Relaxed structures: I41/amd YSi2(001) on Pm-3m BaMoO3(100)

1 cell of YSi2(001) on 1 of BaMoO3(100), with [100] along [010]; the film is strained by +1.9% and +1.9% in the plane and −3.0% along its normal. The learned potential PET-MAD placed the film on the substrate, for up to three pairs of terminations. DFT then relaxed up to 6 Å on each side of the interface, with the rest of the substrate held and the rest of the film rigid, and the same atoms of each slab alone.

The interface (3 Ba, 3 Mo, 9 O, 8 Si and 4 Y atoms), relaxed in r2SCAN+rVV10:
27
Lattice="4.0299 0 0 0 4.0299 0 0 0 38.4" pbc="T T F"
O 2.015 2.011 6.93
Ba 0.002 4.027 7.012
O 0.001 2.013 8.924
Mo 2.015 2.013 8.94
O 2.018 4.027 8.922
O 2.017 2.016 10.975
Ba 4.027 4.026 10.978
O 0 2.014 12.984
Mo 2.015 2.014 12.993
O 2.015 4.029 12.976
O 2.015 2.014 15.001
Ba 0 4.029 15.058
O 2.015 4.029 16.83
O 0 2.015 17.135
Mo 2.015 2.014 17.157
Si 2.015 4.029 18.708
Y 0 2.014 19.618
Si 2.019 4.029 21.054
Si 0.006 0.003 22.266
Y 2.022 2.017 23.404
Si 0.005 0.001 24.539
Si 0.012 2.017 25.721
Y 2.025 0.001 26.835
Si 0.006 2.015 28.012
Si 2.02 2.016 29.216
Y 0.002 4.028 30.42
Si 2.014 2.011 31.493

The strained slab of I41/amd YSi2(001) alone (8 Si and 4 Y atoms), relaxed in r2SCAN+rVV10:
12
Lattice="4.0299 0 0 0 4.0299 0 0 0 25.92" pbc="T T F"
Si 2.025 0.004 6.608
Y 0.009 2.019 7.693
Si 2.025 0.005 8.868
Si 0.011 0.003 10.104
Y 2.026 2.018 11.293
Si 0.01 0.004 12.366
Si 0.017 2.02 13.548
Y 2.029 0.004 14.662
Si 0.011 2.018 15.839
Si 2.024 2.019 17.043
Y 0.007 0.001 18.247
Si 2.018 2.014 19.319

The interface (3 Ba, 3 Mo, 9 O, 8 Si and 4 Y atoms), relaxed in r2SCAN+rVV10:
27
Lattice="4.0299 0 0 0 4.0299 0 0 0 40.32" pbc="T T F"
O 0.001 2.014 7.281
O 2.017 4.027 7.278
Mo 2.016 2.017 7.366
Ba 4.028 4.029 9.234
O 2.017 2.012 9.298
O 0.001 2.014 11.316
Mo 2.015 2.015 11.328
O 2.018 4.029 11.315
O 2.015 2.014 13.299
Ba 0 4.029 13.358
O 2.015 4.029 15.349
O 0 2.014 15.355
Mo 2.015 2.014 15.377
O 2.015 2.013 17.294
Ba 4.027 4.027 17.521
Si 2.004 3.995 20.422
Y 4.018 1.982 21.571
Si 2.003 3.997 22.681
Si 4.018 3.997 23.859
Y 2.003 1.982 25.023
Si 4.015 3.997 26.126
Si 4.021 1.983 27.308
Y 2.004 3.997 28.422
Si 4.016 1.981 29.599
Si 1.999 1.982 30.803
Y 4.012 3.994 32.007
Si 1.993 1.977 33.08
